Relaxed structures from a DFT study of an O vacancy near the interface of Si2N2O on Si(001)

They can include metastable forms and reference structures, such as a clean host or a free molecule. Learned potentials proposed many of the starting structures, and made any amorphous part.

A periodic cell (H16N100O49Si322, charge +2), relaxed in HSE06:
487
Lattice="11.5491 11.5491 0 -11.5491 11.5491 0 -0.0578 0.2343 28.0609" pbc="T T T"
N -0.115 0.167 0.15
O -4.2 7.463 0.111
N -0.215 11.775 0.163
N -8.048 14.76 0.356
N 3.512 14.836 0.394
Si 5.936 7.712 0.741
Si -4.987 11.457 0.7
Si 6.629 11.531 0.684
Si -2.05 4.028 0.804
Si -6.423 15.227 0.802
Si -2.044 15.411 0.769
Si -5.659 7.615 0.884
Si 1.349 7.641 0.854
Si 1.404 11.841 0.869
Si 5.104 15.235 0.947
Si -1.077 7.775 1.014
Si -1.825 11.621 0.995
Si 9.817 11.611 0.958
Si -10.105 11.682 1.031
Si 1.385 19.236 0.967
Si -1.033 19.194 1.089
Si 2.112 3.942 1.172
Si 2.087 15.506 1.182
Si 1.915 9.732 1.968
Si 5.655 5.728 2.054
Si -5.571 9.621 2.126
Si 5.975 9.669 2.065
Si -5.696 13.37 2.067
Si 5.872 13.369 2.126
Si -1.94 2.052 2.216
Si -1.93 5.908 2.195
Si 5.598 17.246 2.212
Si -1.894 17.316 2.206
Si -1.759 21.162 2.209
Si 1.892 21.216 2.176
Si -1.771 9.652 2.261
Si -1.996 13.565 2.277
Si 1.706 2.003 2.444
Si 1.936 5.923 2.362
Si 1.704 13.564 2.427
Si 1.948 17.458 2.412
Si 3.908 9.743 3.341
Si -7.619 9.72 3.429
Si -3.917 5.817 3.507
Si 7.809 9.595 3.531
Si 3.846 13.44 3.49
Si -7.689 13.459 3.475
Si -3.912 17.332 3.457
Si -0.042 5.752 3.636
Si 3.896 5.922 3.61
Si -3.743 9.596 3.587
Si 0.132 9.704 3.594
Si -3.91 13.523 3.591
Si 7.7 13.542 3.578
Si -0.03 17.25 3.672
Si 3.852 17.45 3.726
Si 0.06 21.212 3.672
Si -0.16 2.015 3.762
Si -0.156 13.548 3.759
Si -7.673 15.434 4.836
Si -3.846 3.92 4.916
Si 0.014 7.748 4.929
Si 3.894 7.876 4.874
Si -7.694 11.587 4.889
Si -3.842 11.566 4.913
Si 3.846 11.565 4.875
Si 7.729 11.565 4.882
Si 3.861 15.398 4.886
Si -3.875 15.463 4.907
Si -3.856 19.241 4.899
Si -3.86 7.703 4.954
Si -7.664 7.866 4.955
Si -0.01 11.577 5.007
Si 11.513 11.586 5.019
Si -0.017 19.249 4.971
Si -0.044 3.919 5.069
Si -0.035 15.429 5.099
Si 5.782 11.591 6.234
Si 1.971 3.891 6.256
Si -1.922 7.737 6.307
Si -5.768 7.789 6.338
Si 1.961 7.77 6.26
Si 5.781 7.794 6.284
Si -9.61 11.605 6.287
Si -5.776 11.596 6.267
Si -1.952 11.574 6.326
Si 1.948 11.601 6.293
Si 9.584 11.576 6.338
Si 1.966 15.41 6.301
Si -5.794 15.472 6.256
Si -1.997 15.461 6.343
Si 5.77 15.46 6.261
Si -1.954 19.266 6.316
Si 1.936 19.312 6.299
Si -1.981 3.924 6.353
Si 1.961 5.818 7.607
Si 5.746 5.836 7.631
Si 1.923 9.682 7.649
Si -9.609 13.538 7.637
Si -5.781 13.546 7.615
Si 5.777 13.532 7.609
Si 1.954 17.353 7.63
Si -1.943 5.831 7.7
Si -9.638 9.69 7.661
Si -5.781 9.717 7.684
Si -1.96 9.665 7.688
Si 5.777 9.713 7.653
Si -1.958 13.521 7.665
Si 1.944 13.516 7.667
Si 9.592 13.528 7.67
Si -1.962 17.363 7.703
Si 5.753 17.368 7.652
Si -1.968 21.206 7.687
Si -0.003 1.997 8.986
Si -3.882 5.824 9.036
Si 0.031 5.797 8.981
Si 3.837 5.817 9.012
Si -7.715 9.71 9.032
Si -0.002 9.684 9.013
Si 3.846 9.713 9.016
Si -3.883 13.544 9.013
Si -0.009 13.54 8.995
Si 7.668 13.545 9.015
Si -7.696 13.563 8.993
Si 3.866 13.556 9.001
Si 0.017 17.336 8.986
Si -3.898 17.371 9.033
Si 3.837 17.355 9.026
Si -0.013 21.233 9.018
Si -3.879 9.715 9.06
Si 7.665 9.712 9.053
Si 0.015 7.721 10.32
Si 3.832 7.757 10.329
Si 0.011 19.264 10.319
Si 3.831 19.297 10.34
Si 0.003 3.895 10.392
Si -3.897 7.759 10.362
Si 7.649 7.758 10.358
Si -11.56 11.64 10.356
Si -0.01 11.636 10.36
Si -7.709 11.673 10.37
Si -3.883 11.662 10.41
Si 3.847 11.667 10.373
Si 7.666 11.66 10.407
Si -3.884 15.441 10.414
Si -0.001 15.438 10.4
Si 3.823 15.442 10.421
Si 7.669 15.443 10.416
Si -7.728 15.45 10.41
Si -1.927 7.734 11.635
Si -1.93 19.273 11.632
Si -5.821 7.727 11.711
Si 5.724 7.735 11.704
Si 1.923 7.769 11.692
Si -9.635 11.712 11.718
Si -1.929 11.656 11.723
Si 1.916 11.719 11.72
Si 9.62 11.656 11.72
Si 1.918 19.302 11.695
Si -1.928 3.895 11.759
Si 1.899 3.902 11.808
Si -5.817 11.677 11.77
Si 5.736 11.682 11.773
Si -5.815 15.429 11.786
Si -1.934 15.439 11.762
Si 1.896 15.444 11.817
Si 5.739 15.433 11.792
Si -9.643 9.742 12.948
Si -1.923 9.663 12.947
Si -1.922 21.204 12.936
Si -5.849 9.68 12.985
Si 5.696 9.688 12.985
Si 1.901 9.755 12.954
Si -1.974 5.866 13.053
Si 1.918 5.879 13.106
Si -5.804 17.372 13.099
Si -1.971 17.407 13.058
Si 1.915 17.417 13.119
Si 5.745 17.368 13.116
Si -1.893 1.985 13.172
Si -9.662 13.547 13.25
Si -1.89 13.531 13.177
Si -5.829 13.561 13.248
Si 1.886 13.547 13.267
Si 5.717 13.567 13.253
Si -3.88 9.559 14.206
Si 7.67 9.553 14.194
Si -7.774 9.692 14.329
Si 3.769 9.729 14.332
Si -0.006 9.858 14.281
Si -0.003 21.378 14.267
Si -0.059 6.017 14.382
Si -0.061 17.54 14.401
Si -3.874 5.788 14.464
Si 3.852 5.819 14.49
Si -3.817 13.495 14.518
Si 7.729 13.506 14.517
Si -3.88 17.334 14.454
Si 3.846 17.353 14.507
Si -0.032 2.05 14.679
Si -7.763 13.532 14.69
Si 3.785 13.545 14.709
Si -0.038 13.601 14.698
Si -3.891 11.383 15.601
Si 7.65 11.385 15.574
Si -3.96 7.765 15.723
Si 3.775 7.832 15.693
Si 7.597 7.758 15.715
Si -0.031 8.032 15.661
Si 3.767 19.354 15.719
Si -0.023 19.557 15.662
Si -0.01 4.208 15.831
Si -3.745 3.903 15.901
Si -7.753 11.437 15.892
Si 3.785 11.462 15.922
Si -3.739 15.449 15.888
Si -0.013 15.742 15.874
Si -0.118 23.05 15.924
Si 3.81 4.009 16.049
Si -0.122 11.52 15.962
Si 3.789 15.561 16.086
Si -2.012 8.264 16.895
Si -5.708 10.685 16.889
Si 5.842 10.699 16.882
Si -2.003 19.797 16.889
Si 5.647 8.187 17.032
Si 1.858 7.922 17.053
Si -5.906 8.176 17.055
Si 9.352 11.151 17.141
Si 1.846 19.414 17.085
Si -9.724 11.08 17.221
Si -2.198 11.156 17.19
Si -5.661 15.199 17.201
Si 5.875 15.23 17.225
Si -1.826 4.444 17.305
Si 1.807 4.671 17.27
Si 1.814 11.143 17.29
Si -1.846 16.001 17.324
Si 1.785 16.198 17.35
N 1.708 6.344 17.968
N 1.905 9.482 18.006
N 9.08 9.623 18.015
O 9.253 12.566 18.012
N 1.672 17.863 18.045
N 1.906 20.993 17.983
N -2.461 9.618 18.06
O -2.293 12.578 18.068
H -1.512 3.394 18.296
N -5.478 13.73 18.268
N 6.045 13.752 18.267
H -1.581 14.946 18.329
O 1.512 3.511 18.422
Si -1.793 6.618 18.427
O -6.236 7.273 18.43
O 5.3 7.254 18.391
O 1.48 15.07 18.528
Si -1.793 18.176 18.456
N -9.62 12.184 18.565
N -5.276 16.219 18.608
N 6.272 16.246 18.631
Si -5.411 12.03 18.73
Si 6.127 12.055 18.715
N 1.897 12.229 18.666
N -3.294 7.177 19.086
N -3.299 18.757 19.08
Si 1.705 2.188 19.32
Si 5.468 5.965 19.369
Si 8.285 8.905 19.438
Si 5.478 17.537 19.428
Si -3.259 8.867 19.476
Si -2.757 13.037 19.535
Si 8.797 13.001 19.49
Si 1.682 13.787 19.48
Si -4.992 14.806 19.516
Si 6.596 14.817 19.51
Si 1.128 6.629 19.589
N -0.516 7.108 19.577
N -6.713 11.211 19.603
N 4.823 11.233 19.582
N -0.546 18.635 19.645
Si 1.678 9.491 19.714
Si -8.254 11.891 19.69
Si 3.29 11.922 19.747
Si 1.094 18.136 19.69
Si 1.66 21.024 19.686
H -3.649 6.685 19.899
O 6.789 9.394 19.942
N 7.451 12.029 19.895
N -4.098 12.051 19.924
N -8.221 13.598 19.927
H -3.675 18.275 19.887
N 4.089 5.124 19.984
O -4.737 9.417 19.951
N 8.195 14.558 19.973
N 4.082 16.707 20.023
O 0.092 21.242 20.042
O 0.108 9.693 20.091
N 3.313 13.617 20.057
N -3.411 14.599 20.07
N 2.126 7.928 20.332
N 2.092 19.484 20.356
O 10.041 12.68 20.478
O -1.506 12.81 20.529
N -9.039 10.657 20.626
Si -7.504 14.958 20.63
N 1.344 5.374 20.665
Si -0.699 8.415 20.7
Si 5.48 10.046 20.733
N 2.558 10.641 20.675
Si 4.08 14.995 20.705
Si -0.707 19.994 20.714
N 0.72 2.497 20.788
O -5.296 6.487 20.832
Si -6.067 10.013 20.751
N 1.307 16.912 20.814
O -5.294 18.001 20.771
N -2.317 8.8 20.938
O -5.92 14.66 20.862
O 5.673 14.688 20.854
N -2.311 20.459 20.882
N 0.715 14.133 20.988
Si 2.973 5.485 21.208
Si 2.969 17.07 21.257
N -6.843 8.599 21.439
N 4.724 8.6 21.442
Si -0.748 2.076 21.547
Si 1.243 3.934 21.545
Si -4.113 11.842 21.632
Si 7.435 11.919 21.616
O -1.547 3.503 21.75
Si -0.774 13.701 21.671
Si 8.387 14.818 21.68
N 2.946 3.869 21.822
Si 3.075 8.128 21.809
Si -3.244 14.692 21.768
Si 1.304 15.521 21.839
Si 3.053 19.713 21.824
O -1.691 15.086 21.944
N 3.017 15.482 21.908
Si 5.942 7.473 22.014
N -5.599 11.139 22.018
N 5.961 11.161 21.98
H -3.884 4.451 22.129
Si -5.663 7.46 22.106
O -0.047 8.117 22.164
O -0.076 19.751 22.201
Si -9.166 10.825 22.297
Si 8.668 9.311 22.426
Si 2.408 10.759 22.353
N -2.865 10.96 22.361
N 8.6 10.999 22.437
H -4.334 15.711 22.415
N 3.138 6.558 22.506
Si -2.866 9.273 22.482
N 8.003 13.338 22.523
N 3.03 18.171 22.538
N -3.606 13.258 22.586
N 7.214 8.397 22.687
N -4.403 8.499 22.731
O -8.019 11.82 22.781
O -10.503 11.501 22.855
O 1.068 11.463 22.857
N 2.503 9.202 23.002
N -8.974 9.308 23.001
O 3.586 11.611 22.983
N 0.68 4.301 23.146
N -0.841 1.478 23.189
Si -6.485 11.874 23.263
Si 5.137 11.881 23.267
N -0.837 12.987 23.253
N 5.099 13.601 23.339
H 5.975 14.102 23.344
N 5.525 6.246 23.384
Si -2.429 12.226 23.447
Si 9.132 12.295 23.435
N -6.197 6.413 23.476
N -6.488 13.579 23.526
N 0.753 15.869 23.496
H -4.812 8.898 23.574
O -3.421 17.47 23.558
Si -0.459 7.998 23.718
H 7.001 8.476 23.684
O -3.643 6.119 23.837
H -5.602 14.008 23.753
Si -4.796 16.739 23.755
Si -0.467 19.694 23.778
Si 0.68 1.085 23.946
N -1.043 6.443 23.934
N -1.797 9.087 23.916
Si 0.801 12.667 23.905
N -1.86 20.714 23.86
Si 3.902 5.942 23.954
N 2.168 13.725 23.968
Si 3.746 17.553 24.007
N -1.019 18.141 24.096
N -9.544 13.793 24.174
Si 1.856 3.935 24.313
Si -0.356 4.97 24.256
Si 3.849 14.175 24.308
N 3.51 4.294 24.4
Si -7.811 14.088 24.478
N 3.479 15.892 24.461
Si -0.256 16.715 24.527
Si -5.047 6.017 24.62
Si 2.062 9.237 24.656
Si 1.873 15.27 24.7
Si 2.206 20.952 24.67
Si -2.394 5.978 24.799
N 0.88 7.951 24.816
N -6.18 11.312 24.836
N 5.634 11.45 24.821
Si -2.412 17.549 24.812
H 1.378 10.464 24.937
H -9.698 10.771 24.939
N -3.025 11.53 24.932
N 0.87 19.837 24.88
N -1.783 4.363 24.976
O -4.833 15.827 25.047
H -6.333 10.357 25.125
H 5.869 10.504 25.087
N 8.81 11.651 25.062
N -1.72 15.985 25.099
Si 8.901 9.952 25.166
N 3.314 6.734 25.35
Si -2.314 10.008 25.293
O 6.58 16.085 25.269
O 7.408 9.159 25.434
O -11.248 12.074 25.424
N 3.181 18.375 25.419
O 0.578 12.283 25.464
N 0.971 5.031 25.579
Si 1.607 6.714 25.771
O -5.123 7.171 25.77
O -8.099 9.319 25.776
O 3.268 9.271 25.788
N 0.681 17.104 25.947
Si 1.494 18.578 25.909
N 4.18 13.627 25.96
O -3.103 18.319 26.042
O -3.435 9.193 26.144
Si -6.17 12.447 26.117
Si 5.55 12.599 26.08
N -7.541 13.497 26.081
O -2.646 6.703 26.218
N -4.724 13.436 26.168
N 7.012 13.578 26.199
O -1.097 10.486 26.264
N -1.775 13.29 26.314
Si -3.296 12.492 26.395
N 1.656 14.803 26.362
N -1.622 2.016 26.536
Si -1.854 3.689 26.519
Si -0.57 12.035 26.543
Si 8.46 12.641 26.47
Si -1.804 14.988 26.478
Si -3.857 7.719 26.62
Si 3.502 7.895 26.623
Si -4.65 15.105 26.566
Si 6.892 15.243 26.646
Si -3.423 19.801 26.629
O -2.122 20.836 26.586
Si 3.541 19.509 26.68
Si -0.048 1.35 26.78
N 1.214 2.57 26.918
Si 2.974 13.97 27.148
Si 0.803 4.196 27.325
N 1.972 7.396 27.336
Si 0.807 15.955 27.306
Si -8.674 13.698 27.362
N -3.207 15.402 27.4
O -5.852 15.757 27.379
N 1.987 19.238 27.429
N -3.217 4.071 27.464
O -6.073 11.572 27.483
O 5.556 11.727 27.46
O 4.752 7.971 27.596
O 5.726 15.773 27.578
N -0.812 4.394 27.671
H -1.565 8.111 27.671
N -0.769 15.521 27.718
O -6.839 8.006 27.756
O 2.419 12.548 27.768
H -1.462 19.125 27.754
O 7.317 8.041 27.985
N -3.389 11.814 28.023
N 8.25 11.854 28.021
O -8.937 12.212 28.003

A periodic cell (H16N100O49Si322, charge +1, net moment 1 μB), relaxed in HSE06:
487
Lattice="11.5491 11.5491 0 -11.5491 11.5491 0 -0.0578 0.2343 28.0609" pbc="T T T"
N -0.122 0.181 0.144
O -4.219 7.505 0.09
N -0.218 11.776 0.16
N -8.069 14.753 0.408
N 3.51 14.835 0.396
Si 5.927 7.704 0.733
Si -4.993 11.485 0.692
Si 6.629 11.538 0.678
Si -2.058 4.041 0.799
Si -2.02 15.418 0.805
Si -5.679 7.638 0.862
Si 1.324 7.656 0.874
Si 1.398 11.847 0.866
Si -6.456 15.209 0.913
Si 5.1 15.239 0.946
Si -1.096 7.788 1.025
Si -1.833 11.635 0.985
Si 9.813 11.62 0.952
Si -10.112 11.692 1.024
Si 1.368 19.234 0.955
Si -1.048 19.194 1.087
Si 2.086 3.95 1.189
Si 2.085 15.513 1.173
Si 1.905 9.743 1.977
Si 5.64 5.739 2.092
Si -5.585 9.639 2.112
Si 5.976 9.666 2.056
Si -5.708 13.351 2.126
Si 5.868 13.373 2.125
Si -1.946 2.06 2.213
Si -1.941 5.915 2.199
Si -1.892 17.324 2.228
Si 5.591 17.261 2.196
Si -1.765 21.168 2.203
Si 1.883 21.218 2.164
Si -1.784 9.669 2.262
Si -1.989 13.565 2.294
Si 1.925 5.934 2.375
Si 1.699 13.571 2.423
Si 1.94 17.463 2.408
Si 1.69 2.003 2.454
Si 3.906 9.745 3.34
Si -7.629 9.727 3.423
Si -3.93 5.824 3.503
Si 7.805 9.599 3.528
Si 3.841 13.444 3.487
Si -7.711 13.452 3.503
Si -3.916 17.338 3.474
Si -0.053 5.758 3.643
Si 3.88 5.936 3.633
Si -3.758 9.606 3.58
Si 0.12 9.712 3.597
Si -3.904 13.524 3.613
Si 7.695 13.546 3.576
Si -0.029 17.259 3.684
Si 3.847 17.456 3.717
Si 0.054 21.213 3.666
Si -0.174 2.014 3.768
Si -0.152 13.545 3.769
Si -7.682 15.439 4.847
Si -3.853 3.925 4.913
Si -3.868 7.711 4.949
Si 0.005 7.755 4.932
Si -7.669 7.871 4.949
Si 3.884 7.889 4.888
Si -7.71 11.579 4.904
Si -3.844 11.565 4.924
Si 3.843 11.569 4.873
Si 7.724 11.568 4.88
Si 3.858 15.403 4.879
Si -3.875 15.467 4.92
Si -3.858 19.249 4.906
Si -0.011 11.577 5.018
Si 11.504 11.583 5.021
Si -0.017 19.256 4.976
Si -0.051 3.92 5.072
Si -0.035 15.431 5.102
Si 5.779 11.593 6.233
Si 1.962 3.892 6.263
Si -1.931 7.741 6.307
Si -5.774 7.793 6.335
Si 1.951 7.777 6.267
Si 5.777 7.799 6.289
Si -9.623 11.601 6.297
Si -5.783 11.596 6.272
Si -1.954 11.572 6.334
Si 1.949 11.599 6.297
Si 9.577 11.575 6.34
Si 1.966 15.412 6.3
Si -5.799 15.473 6.262
Si 5.765 15.462 6.258
Si -1.956 19.271 6.32
Si 1.935 19.316 6.301
Si -1.989 3.926 6.352
Si -1.995 15.463 6.351
Si 1.956 5.82 7.609
Si 5.745 5.838 7.634
Si -9.615 13.537 7.642
Si -5.786 13.546 7.619
Si 5.774 13.534 7.607
Si 1.952 17.354 7.628
Si 5.749 17.37 7.648
Si -1.948 5.833 7.698
Si -5.784 9.718 7.686
Si -1.963 9.665 7.694
Si 1.919 9.684 7.658
Si 5.775 9.717 7.656
Si 9.578 9.659 7.692
Si -1.96 13.521 7.67
Si 1.944 13.516 7.667
Si 9.587 13.529 7.669
Si -1.962 17.366 7.706
Si 1.906 21.238 7.67
Si -0.008 1.996 8.989
Si -3.886 5.824 9.033
Si 0.026 5.796 8.981
Si 3.835 5.815 9.013
Si -7.717 9.711 9.035
Si -0.005 9.684 9.019
Si 3.846 9.712 9.02
Si -3.886 13.543 9.016
Si -0.009 13.538 8.997
Si 7.665 13.544 9.015
Si -7.7 13.561 8.996
Si 3.866 13.554 9
Si 0.016 17.337 8.987
Si -3.899 17.37 9.035
Si 3.835 17.354 9.023
Si -0.017 21.232 9.024
Si -3.882 9.714 9.062
Si 7.662 9.712 9.057
Si 0.015 7.718 10.32
Si 3.836 7.753 10.329
Si 0.009 19.262 10.321
Si 3.83 19.295 10.335
Si 0.001 3.895 10.393
Si -3.898 7.757 10.36
Si 7.649 7.757 10.359
Si -11.562 11.64 10.36
Si -0.01 11.635 10.364
Si -7.711 11.672 10.374
Si -3.886 11.662 10.412
Si 3.848 11.666 10.374
Si 7.666 11.661 10.409
Si -7.729 15.449 10.412
Si -3.885 15.44 10.416
Si -0.001 15.436 10.4
Si 3.823 15.441 10.419
Si 7.668 15.443 10.414
Si -1.928 7.729 11.631
Si -1.932 19.271 11.633
Si -5.824 7.721 11.705
Si 5.726 7.73 11.706
Si 1.926 7.762 11.689
Si -9.637 11.712 11.722
Si -1.93 11.655 11.724
Si 1.918 11.714 11.722
Si 9.619 11.655 11.725
Si 1.919 19.302 11.691
Si -1.93 3.893 11.759
Si 1.898 3.9 11.81
Si -5.819 11.676 11.773
Si 5.737 11.68 11.775
Si -5.815 15.426 11.788
Si -1.934 15.437 11.763
Si 1.898 15.441 11.815
Si 5.738 15.429 11.79
Si -9.646 9.739 12.947
Si -1.921 9.657 12.941
Si -1.922 21.201 12.938
Si -5.854 9.672 12.978
Si 1.91 9.745 12.95
Si 5.7 9.683 12.984
Si -1.973 5.863 13.053
Si 1.922 5.877 13.107
Si -5.8 17.368 13.103
Si -1.97 17.405 13.058
Si 1.92 17.417 13.111
Si 5.746 17.364 13.112
Si -1.892 1.984 13.175
Si -1.89 13.529 13.177
Si -9.66 13.547 13.255
Si 1.889 13.544 13.266
Si -5.827 13.559 13.252
Si 5.72 13.565 13.254
Si -3.883 9.541 14.192
Si 7.671 9.548 14.197
Si -7.777 9.691 14.325
Si 3.778 9.721 14.332
Si 0.002 9.844 14.269
Si -0.004 21.375 14.27
Si -0.057 6.013 14.381
Si -0.054 17.543 14.39
Si -3.873 5.778 14.461
Si 3.855 5.819 14.492
Si -3.815 13.489 14.521
Si 7.73 13.502 14.521
Si -3.875 17.325 14.458
Si 3.848 17.352 14.502
Si -0.031 2.05 14.683
Si -7.76 13.535 14.696
Si 3.79 13.542 14.707
Si -0.035 13.597 14.694
Si -3.893 11.363 15.58
Si 7.653 11.38 15.577
Si -3.962 7.753 15.718
Si 3.782 7.829 15.701
Si -0.03 8.025 15.66
Si -3.954 19.301 15.716
Si 3.765 19.353 15.714
Si -0.026 19.552 15.664
Si -0.007 4.209 15.835
Si -3.741 3.9 15.904
Si -7.751 11.434 15.889
Si -0.105 11.502 15.942
Si 3.798 11.455 15.916
Si -3.734 15.441 15.895
Si -0.005 15.748 15.858
Si -0.116 23.048 15.927
Si 3.814 4.017 16.055
Si 3.797 15.561 16.081
Si -2.013 8.235 16.894
Si -5.707 10.676 16.878
Si 5.85 10.694 16.89
Si -2.007 19.787 16.892
Si -5.908 8.173 17.049
Si 5.654 8.175 17.048
Si 1.861 7.92 17.054
Si -2.185 11.108 17.146
Si 9.355 11.144 17.145
Si 1.845 19.414 17.085
Si -9.721 11.082 17.225
Si -5.659 15.207 17.213
Si 5.879 15.23 17.228
Si -1.821 4.439 17.312
Si 1.811 4.676 17.275
Si 1.831 11.135 17.278
Si -1.829 15.993 17.316
Si 1.792 16.199 17.337
N 1.708 6.348 17.971
N 1.913 9.48 17.998
N -2.464 9.594 18.043
N 9.081 9.615 18.013
O -2.263 12.53 17.997
O 9.261 12.561 18.012
N 1.675 17.861 18.037
N 1.907 20.994 17.982
N -5.494 13.723 18.241
H -1.5 3.374 18.285
N 6.057 13.754 18.267
H -1.502 14.925 18.282
O 1.518 3.509 18.418
Si -1.789 6.608 18.446
O 5.323 7.24 18.403
O -6.241 7.27 18.422
O 1.501 15.061 18.504
Si -1.799 18.165 18.46
N -9.615 12.188 18.564
N 1.928 12.222 18.645
N -5.249 16.213 18.623
N 6.273 16.25 18.631
Si -5.408 12.027 18.709
Si 6.138 12.056 18.722
N -3.291 7.173 19.097
N -3.299 18.747 19.099
Si 1.716 2.193 19.325
Si 5.506 5.963 19.405
Si 8.288 8.9 19.445
Si 5.473 17.54 19.428
Si -3.267 8.868 19.474
Si -2.71 12.966 19.474
Si 8.808 13.009 19.488
Si 1.719 13.778 19.457
Si -4.935 14.773 19.491
Si 6.603 14.822 19.511
Si 1.138 6.635 19.6
N -0.513 7.106 19.591
N -6.708 11.212 19.591
N 4.84 11.225 19.585
N -0.544 18.635 19.633
Si 1.68 9.5 19.709
Si -8.247 11.893 19.689
Si 3.311 11.918 19.74
Si 1.092 18.128 19.684
Si 1.664 21.023 19.688
H -3.652 6.686 19.91
O 6.798 9.404 19.938
N -4.074 12.008 19.874
N 7.463 12.039 19.896
N -8.213 13.598 19.929
N -3.322 14.523 19.908
H -3.654 18.278 19.926
N 4.119 5.115 19.991
O -4.751 9.401 19.95
N 3.354 13.617 20.02
N 8.204 14.568 19.969
N 4.081 16.706 20.019
O 0.098 21.238 20.049
O 0.107 9.698 20.07
N 2.128 7.942 20.33
N 2.093 19.477 20.345
O -1.439 12.715 20.448
O 10.056 12.698 20.474
N -9.035 10.66 20.626
Si -7.467 14.954 20.624
N 1.374 5.37 20.654
Si -0.702 8.432 20.698
Si 5.493 10.043 20.744
N 2.559 10.649 20.67
Si 4.089 14.994 20.701
Si -0.707 19.987 20.711
N 0.732 2.507 20.792
O -5.312 6.506 20.831
O 6.24 6.475 20.819
Si -6.058 10.039 20.762
O -5.883 14.614 20.83
N 1.3 16.895 20.798
N -2.32 8.824 20.931
O 5.685 14.702 20.858
N -2.305 20.469 20.879
N 0.782 14.075 20.957
Si 3.001 5.482 21.213
Si 2.959 17.059 21.251
Si -0.739 2.095 21.547
Si 1.27 3.94 21.549
N -6.854 8.63 21.458
N 4.73 8.619 21.458
Si -4.095 11.906 21.597
Si 7.449 11.931 21.618
Si -0.726 13.628 21.587
Si -3.133 14.792 21.603
O -1.54 3.522 21.743
Si 8.395 14.83 21.677
N 2.974 3.864 21.821
Si 3.082 8.142 21.808
O -1.54 15.054 21.764
Si 1.292 15.494 21.823
Si 3.041 19.714 21.819
N 3.012 15.472 21.897
H -3.943 15.961 21.887
N -5.586 11.204 22.001
N 5.976 11.174 21.98
H -3.875 4.466 22.12
Si -5.675 7.483 22.107
Si 5.937 7.484 22.089
O -0.052 8.151 22.165
O -0.092 19.72 22.196
Si -9.17 10.824 22.3
Si 8.676 9.325 22.425
Si 2.415 10.765 22.35
N -2.881 10.997 22.354
N 8.624 11.016 22.43
N 3.121 6.572 22.498
Si -2.88 9.313 22.47
N -3.537 13.342 22.472
N 8.013 13.353 22.523
N 3.026 18.167 22.525
N 7.232 8.424 22.698
N -4.415 8.529 22.722
O -10.483 11.552 22.847
O -8 11.759 22.825
O 1.076 11.466 22.854
N 2.505 9.21 23.009
N -9.037 9.292 22.986
O 3.596 11.622 22.968
N 0.687 4.335 23.139
N -0.833 1.505 23.191
N -0.822 12.99 23.209
H -5.832 14.272 23.191
Si -6.464 11.908 23.273
Si 5.144 11.893 23.262
N 5.096 13.613 23.338
Si -2.438 12.295 23.404
Si 9.146 12.309 23.435
H 5.97 14.119 23.353
N -6.207 6.427 23.472
N 5.496 6.425 23.511
N 0.736 15.865 23.482
O -3.548 17.343 23.529
H -4.828 8.938 23.56
N -6.496 13.604 23.559
Si -0.48 8.034 23.717
H 7.038 8.486 23.7
O -3.653 6.139 23.832
Si -4.984 16.658 23.808
Si -0.514 19.642 23.766
Si 0.694 1.127 23.946
N -1.053 6.471 23.922
N -1.817 9.122 23.905
Si 0.792 12.677 23.891
N -1.855 20.724 23.858
Si 3.89 6.026 23.971
N 2.161 13.732 23.965
Si 3.738 17.555 23.997
N -1.108 18.096 24.043
N 2.005 2.292 24.189
Si -0.364 4.996 24.242
Si 1.858 3.982 24.316
Si 3.836 14.181 24.302
N 3.511 4.352 24.401
Si -7.803 14.15 24.488
N 3.468 15.898 24.453
Si -0.313 16.694 24.501
Si -5.057 6.036 24.616
Si 2.051 9.26 24.66
Si 1.855 15.284 24.693
Si -2.522 17.486 24.747
Si 2.138 20.922 24.652
Si -2.401 6.008 24.792
N 0.846 7.993 24.828
N 5.637 11.46 24.817
H 1.381 10.496 24.928
H -9.828 10.716 24.938
N -6.165 11.364 24.854
N -3.03 11.598 24.908
N 0.829 19.777 24.862
N -1.791 4.392 24.97
H 5.893 10.517 25.076
N 8.822 11.661 25.062
N -1.759 15.96 25.102
Si 8.906 9.958 25.167
H -6.424 10.438 25.164
Si -2.34 10.063 25.267
O -4.828 16.102 25.322
O 6.573 16.105 25.269
N 3.254 6.776 25.366
O 7.404 9.185 25.427
O -11.239 12.111 25.422
N 3.167 18.37 25.412
O 0.559 12.301 25.452
N 0.951 5.06 25.581
Si 1.562 6.752 25.784
O -5.136 7.193 25.761
O -8.154 9.323 25.752
O 3.24 9.303 25.815
N 0.66 17.076 25.911
Si 1.474 18.547 25.893
N 4.179 13.633 25.956
O -3.104 18.33 25.995
O -3.463 9.238 26.114
Si -6.148 12.533 26.107
Si 5.55 12.609 26.072
N -7.546 13.549 26.088
O -2.656 6.746 26.205
N -4.709 13.517 26.185
N 7.013 13.591 26.193
O -1.127 10.514 26.257
N -1.773 13.315 26.342
Si -3.304 12.543 26.386
N 1.661 14.802 26.359
N -1.625 2.04 26.534
Si -1.859 3.714 26.512
Si -0.582 12.055 26.539
Si 8.462 12.655 26.463
Si -1.819 15.011 26.51
Si -3.871 7.763 26.598
Si 3.463 7.921 26.642
Si 6.887 15.255 26.64
Si -3.437 19.789 26.599
O -2.133 20.83 26.588
Si -4.649 15.181 26.656
Si 3.51 19.517 26.662
Si -0.049 1.376 26.779
N 1.21 2.595 26.935
Si 2.973 13.97 27.143
Si 0.795 4.221 27.326
Si 0.806 15.954 27.293
N 1.928 7.424 27.354
Si -8.676 13.717 27.372
N 1.96 19.222 27.415
N -3.223 4.091 27.458
O -6.082 11.651 27.482
O 5.556 11.741 27.456
N -3.189 15.415 27.485
O -5.848 15.74 27.535
O 4.706 7.977 27.626
O 5.721 15.775 27.576
N -0.821 4.418 27.669
O -6.869 8.031 27.741
H -1.577 8.123 27.679
N -0.758 15.535 27.737
O 2.418 12.549 27.768
H -1.485 19.109 27.758
O 7.29 8.024 27.954
N -3.398 11.838 28.018
N 8.249 11.867 28.016
O -8.947 12.224 27.998
